Relaxed structures from a DFT study of the aqueous cleavage of the Si-Cl bond of SiCl3-Cl by OH⁻; 3 further explicit waters

They can include metastable forms and fragments. Learned potentials proposed many of the starting structures.

The reactants' complex (4 Cl, 7 H, 4 O and 1 Si atoms, charge -1, singlet), relaxed in B3LYP-D4 in a continuum of water:
16
pbc="F F F"
Cl 0.673 1.629 2.301
Si 2.121 1.789 0.877
Cl 3.648 0.51 1.308
Cl 1.348 1.343 -0.951
Cl 2.835 3.7 0.861
O -1.491 -1.076 -0.089
O 0.77 -1.976 0.866
O -2.459 1.34 0.05
O -0.882 -1.188 -2.631
H -2.186 -1.726 0.085
H 1.394 -1.915 0.129
H -0.11 -1.631 0.492
H -2.435 1.599 0.982
H -2.09 0.391 0.031
H -1.116 -1.163 -1.641
H -0.021 -1.628 -2.67

The products' complex (4 Cl, 7 H, 4 O and 1 Si atoms, charge -1, singlet), relaxed in B3LYP-D4 in a continuum of water:
16
pbc="F F F"
Cl 0.194 3.418 1.009
Si 1.285 2.422 -0.425
Cl -0.053 1.758 -1.838
Cl 2.54 3.781 -1.311
Cl 0.852 -2.874 -1.237
O 2.161 1.242 0.187
O -1.947 -1.504 -1.103
O 1.098 -0.853 1.111
O -1.543 -0.171 1.258
H 1.729 0.372 0.569
H -1.083 -1.981 -1.189
H -2.615 -2.205 -1.069
H 1.068 -1.525 0.382
H 0.147 -0.617 1.263
H -1.792 -0.654 0.43
H -2.041 -0.608 1.965

An intermediate (4 Cl, 7 H, 4 O and 1 Si atoms, charge -1, singlet), relaxed in B3LYP-D4 in a continuum of water:
16
pbc="F F F"
Cl 2.899 1.271 -2.722
Si 2.172 0.678 -0.827
Cl 3.545 0.81 0.778
Cl 1.507 2.836 -0.421
Cl 2.813 -1.454 -1.224
O -0.315 -2.097 0.687
O -2.59 -0.71 1.341
O -1.589 1.461 0.001
O 0.638 0.135 -0.613
H -0.421 -2.841 0.075
H -3.364 -1.099 0.905
H -2.029 0.744 0.525
H -1.454 2.192 0.623
H -0.102 0.77 -0.394
H 0.123 -1.39 0.158
H -1.834 -1.306 1.109
